Relaxed structures: P4/nmm NaMgAs(001) on Fd-3m Ge(110)

6 cells of NaMgAs(001) on 5 of Ge(110), with [120] along [1-11]; the film is strained by +2.5% and −3.4% in the plane and +0.5% along its normal. The learned potential PET-MAD placed the film on the substrate, for up to three pairs of terminations. DFT then relaxed up to 6 Å on each side of the interface, with the rest of the substrate held and the rest of the film rigid, and the same atoms of each slab alone.

The interface (36 As, 110 Ge, 10 H, 36 Mg and 36 Na atoms), relaxed in r2SCAN+rVV10:
228
Lattice="-8.0016 5.658 0 -4.0008 -11.316 0 0 0 56" pbc="T T F"
H -3.99 -9.374 6.656
H -10.001 -6.18 6.653
H -6 -6.18 6.653
H -7.991 -3.716 6.656
H -3.99 -3.716 6.656
H -10.001 -0.522 6.653
H -6 -0.522 6.653
H -1.999 -0.522 6.653
H -7.991 1.942 6.656
H -3.99 1.942 6.656
Ge -7.998 -8.464 7.898
Ge -3.997 -8.464 7.898
Ge -5.997 -7.087 7.898
Ge -7.998 -2.806 7.898
Ge -3.997 -2.806 7.898
Ge -9.998 -1.429 7.898
Ge -5.997 -1.429 7.898
Ge -1.997 -1.429 7.898
Ge -7.998 2.852 7.898
Ge -5.997 4.229 7.898
Ge -3.997 -9.898 9.869
Ge -9.999 -5.657 9.87
Ge -5.998 -5.657 9.87
Ge -7.998 -4.24 9.869
Ge -3.997 -4.24 9.869
Ge -9.998 0.001 9.87
Ge -5.998 0.001 9.87
Ge -1.997 0.001 9.87
Ge -7.998 1.418 9.869
Ge -3.997 1.418 9.869
Ge -3.999 -8.487 11.872
Ge -10 -7.07 11.872
Ge -5.999 -7.07 11.872
Ge -8 -2.829 11.872
Ge -3.999 -2.829 11.872
Ge -9.999 -1.412 11.872
Ge -5.999 -1.412 11.872
Ge -1.998 -1.412 11.872
Ge -8 2.829 11.872
Ge -3.999 2.829 11.872
Ge -4.001 -9.902 13.873
Ge -10.002 -5.658 13.873
Ge -6.001 -5.658 13.873
Ge -2 -5.658 13.873
Ge -8.002 -4.243 13.873
Ge -4.001 -4.244 13.873
Ge -6.001 0 13.873
Ge -2 0 13.873
Ge -8.002 1.415 13.873
Ge -4.001 1.415 13.873
Ge -4.001 -8.487 15.873
Ge -6.001 -7.072 15.873
Ge -8.002 -2.829 15.873
Ge -4.001 -2.829 15.873
Ge -10.002 -1.414 15.873
Ge -6.001 -1.414 15.873
Ge -2 -1.414 15.873
Ge -8.002 2.829 15.873
Ge -4.001 2.829 15.873
Ge -6.001 4.244 15.873
Ge -4.001 -9.902 17.873
Ge -10.002 -5.658 17.873
Ge -6.001 -5.658 17.873
Ge -2 -5.658 17.873
Ge -8.002 -4.243 17.873
Ge -4.001 -4.244 17.873
Ge -6.001 0 17.873
Ge -2 0 17.873
Ge -8.002 1.415 17.873
Ge -4.001 1.415 17.873
Ge -4.001 -8.487 19.874
Ge -6.001 -7.072 19.874
Ge -8.002 -2.829 19.874
Ge -4.001 -2.829 19.874
Ge -10.002 -1.414 19.874
Ge -6.001 -1.414 19.874
Ge -2 -1.414 19.874
Ge -8.002 2.829 19.874
Ge -4.001 2.829 19.874
Ge -6.001 4.244 19.874
Ge -4.001 -9.902 21.874
Ge -10.002 -5.658 21.874
Ge -6.001 -5.658 21.874
Ge -2 -5.658 21.874
Ge -8.002 -4.243 21.874
Ge -4.001 -4.244 21.874
Ge -6.001 0 21.874
Ge -2 0 21.874
Ge -8.002 1.415 21.874
Ge -4.001 1.415 21.874
Ge -3.985 -8.468 23.845
Ge -4.002 -2.803 23.844
Ge -1.975 -1.454 23.845
Ge -5.998 -7.072 23.857
Ge -8.002 -2.809 23.864
Ge -9.987 -1.383 23.897
Ge -4.002 2.82 23.872
Ge -5.993 4.227 23.862
Ge -6.008 -1.384 23.957
Ge -7.971 2.777 23.972
Ge -3.967 -9.968 25.761
Ge -6.021 -5.597 25.801
Ge -3.992 -4.231 25.843
Ge -1.995 -0.034 25.805
Ge -9.952 -5.713 25.862
Ge -8.027 -4.185 25.862
Ge -9.943 0.072 25.949
Ge -4.012 1.347 25.891
Ge -6 -0.071 26.12
Ge -7.948 1.49 26.168
Ge -7.935 -8.006 27.303
Ge -10.086 -1.884 27.372
Ge -3.89 -2.419 27.469
Ge -4.128 -8.689 27.813
Ge -5.88 -6.928 27.837
Ge -9.853 -6.808 28.129
Ge -8.159 -3.123 28.149
Ge -1.959 -0.989 28.073
Ge -7.95 3.124 28.155
Ge -6.076 -1.651 28.264
Na -11.325 -5.092 29.847
Na -6.428 -4.73 29.791
Na -9.179 -0.254 29.918
Na -4.3 1.605 29.865
Na -4.838 -7.743 30.445
Na -2.935 -2.211 30.373
As -5.818 -1.129 30.878
As -7.933 2.616 30.866
As -3.851 -4.972 31.222
As -7.759 -6.839 31.313
As -9.935 -3 31.326
As -1.831 0.823 31.343
Mg -6.86 0.754 32.471
Mg -5.835 3.577 32.533
Mg -7.876 -2.099 32.581
Mg -8.85 -4.926 32.712
Mg -1.861 -4.008 32.653
Mg -4.877 -3.059 32.676
Mg -0.83 -1.135 32.675
Mg -3.821 -0.16 32.692
Mg -5.857 -5.855 32.84
Mg -3.844 -9.624 32.897
Mg -6.861 -8.67 32.901
Mg -2.839 -6.795 32.863
As -2.861 -2.104 34.184
As -8.729 -0.132 34.19
As -4.997 1.626 34.193
As -10.847 -5.98 34.269
As -6.84 -3.865 34.264
As -4.837 -7.707 34.428
Na -7.848 -6.797 35.314
Na -3.847 -4.911 35.314
Na -9.848 -3.025 35.314
Na -5.847 -1.139 35.314
Na -1.847 0.747 35.314
Na -7.848 2.633 35.314
Na -4.847 -7.74 37.23
Na -10.848 -5.854 37.23
Na -6.847 -3.968 37.23
Na -2.846 -2.082 37.23
Na -8.847 -0.196 37.23
Na -4.847 1.69 37.23
As -7.848 -6.797 38.279
As -3.847 -4.912 38.279
As -9.848 -3.026 38.279
As -5.847 -1.139 38.279
As -1.846 0.747 38.279
As -7.848 2.633 38.279
Mg -3.846 -9.626 39.826
Mg -6.847 -8.682 39.841
Mg -2.846 -6.796 39.841
Mg -5.846 -5.854 39.826
Mg -8.847 -4.91 39.841
Mg -1.846 -3.968 39.826
Mg -4.847 -3.024 39.841
Mg -7.847 -2.082 39.826
Mg -0.846 -1.138 39.841
Mg -3.846 -0.196 39.826
Mg -6.847 0.748 39.841
Mg -5.846 3.576 39.826
As -4.847 -7.741 41.386
As -10.849 -5.855 41.386
As -6.848 -3.969 41.386
As -2.847 -2.083 41.386
As -8.848 -0.197 41.386
As -4.847 1.689 41.386
Na -7.848 -6.797 42.435
Na -3.847 -4.911 42.435
Na -9.848 -3.025 42.435
Na -5.847 -1.139 42.435
Na -1.847 0.747 42.435
Na -7.848 2.633 42.435
Na -4.847 -7.74 44.352
Na -10.848 -5.854 44.352
Na -6.847 -3.968 44.352
Na -2.846 -2.082 44.352
Na -8.847 -0.196 44.352
Na -4.847 1.69 44.352
As -7.857 -6.795 45.364
As -3.856 -4.909 45.364
As -9.858 -3.023 45.364
As -5.857 -1.137 45.364
As -1.856 0.749 45.364
As -7.857 2.635 45.364
Mg -3.857 -9.624 46.895
Mg -6.861 -8.683 46.917
Mg -2.86 -6.797 46.917
Mg -5.858 -5.852 46.895
Mg -8.862 -4.911 46.917
Mg -1.857 -3.966 46.895
Mg -4.861 -3.025 46.917
Mg -7.858 -2.08 46.895
Mg -0.86 -1.139 46.917
Mg -3.857 -0.194 46.895
Mg -6.861 0.747 46.917
Mg -5.858 3.578 46.895
As -4.861 -7.738 48.474
As -10.862 -5.852 48.474
As -6.862 -3.966 48.474
As -2.861 -2.08 48.474
As -8.862 -0.194 48.474
As -4.861 1.692 48.474
Na -7.857 -6.792 49.4
Na -3.856 -4.906 49.4
Na -9.857 -3.02 49.4
Na -5.856 -1.134 49.4
Na -1.855 0.752 49.4
Na -7.857 2.638 49.4

The strained slab of P4/nmm NaMgAs(001) alone (36 As, 36 Mg and 36 Na atoms), relaxed in r2SCAN+rVV10:
108
Lattice="-8.0016 5.658 0 -4.0008 -11.316 0 0 0 33.6" pbc="T T F"
Na -4.792 -7.763 7.236
Na -10.811 -5.865 7.238
Na -6.808 -3.975 7.235
Na -2.818 -2.09 7.237
Na -8.806 -0.208 7.239
Na -4.81 1.68 7.238
As -7.819 -6.813 8.16
As -3.815 -4.926 8.161
As -9.816 -3.04 8.161
As -5.816 -1.155 8.163
As -1.815 0.732 8.161
As -7.818 2.617 8.163
Mg -3.816 -9.641 9.72
Mg -6.816 -8.698 9.738
Mg -2.814 -6.811 9.739
Mg -5.815 -5.871 9.712
Mg -8.816 -4.929 9.739
Mg -1.812 -3.982 9.715
Mg -4.815 -3.042 9.74
Mg -7.818 -2.098 9.718
Mg -0.815 -1.155 9.739
Mg -3.816 -0.211 9.719
Mg -6.814 0.731 9.741
Mg -5.817 3.561 9.717
As -4.817 -7.755 11.267
As -10.819 -5.869 11.268
As -6.817 -3.986 11.266
As -2.815 -2.098 11.268
As -8.817 -0.212 11.268
As -4.816 1.675 11.268
Na -7.81 -6.817 12.279
Na -3.809 -4.931 12.279
Na -9.81 -3.045 12.279
Na -5.809 -1.159 12.279
Na -1.808 0.727 12.279
Na -7.81 2.613 12.279
Na -4.808 -7.759 14.195
Na -10.81 -5.873 14.195
Na -6.809 -3.987 14.195
Na -2.808 -2.101 14.195
Na -8.809 -0.215 14.195
Na -4.808 1.671 14.195
As -7.809 -6.817 15.244
As -3.809 -4.931 15.244
As -9.81 -3.045 15.244
As -5.809 -1.159 15.244
As -1.808 0.727 15.244
As -7.809 2.613 15.244
Mg -3.808 -9.645 16.791
Mg -6.809 -8.702 16.806
Mg -2.808 -6.816 16.806
Mg -5.808 -5.873 16.791
Mg -8.809 -4.93 16.806
Mg -1.807 -3.987 16.791
Mg -4.808 -3.044 16.806
Mg -7.809 -2.101 16.791
Mg -0.808 -1.158 16.806
Mg -3.808 -0.215 16.791
Mg -6.809 0.728 16.806
Mg -5.808 3.557 16.791
As -4.809 -7.76 18.351
As -10.81 -5.874 18.351
As -6.809 -3.988 18.351
As -2.809 -2.102 18.351
As -8.81 -0.216 18.351
As -4.809 1.67 18.351
Na -7.81 -6.817 19.4
Na -3.809 -4.931 19.4
Na -9.81 -3.045 19.4
Na -5.809 -1.159 19.4
Na -1.808 0.727 19.4
Na -7.81 2.613 19.4
Na -4.808 -7.759 21.316
Na -10.81 -5.873 21.316
Na -6.809 -3.987 21.316
Na -2.808 -2.101 21.316
Na -8.809 -0.215 21.316
Na -4.808 1.671 21.316
As -7.819 -6.815 22.329
As -3.818 -4.929 22.329
As -9.819 -3.043 22.329
As -5.819 -1.157 22.329
As -1.818 0.729 22.329
As -7.819 2.615 22.329
Mg -3.819 -9.644 23.86
Mg -6.823 -8.702 23.882
Mg -2.822 -6.816 23.882
Mg -5.82 -5.872 23.86
Mg -8.823 -4.93 23.882
Mg -1.819 -3.986 23.86
Mg -4.823 -3.044 23.882
Mg -7.82 -2.1 23.86
Mg -0.822 -1.158 23.882
Mg -3.819 -0.214 23.86
Mg -6.823 0.728 23.882
Mg -5.82 3.558 23.86
As -4.823 -7.757 25.439
As -10.824 -5.871 25.439
As -6.823 -3.985 25.439
As -2.822 -2.099 25.439
As -8.824 -0.213 25.439
As -4.823 1.673 25.439
Na -7.818 -6.812 26.365
Na -3.818 -4.926 26.365
Na -9.819 -3.04 26.365
Na -5.818 -1.154 26.365
Na -1.817 0.732 26.365
Na -7.818 2.618 26.365
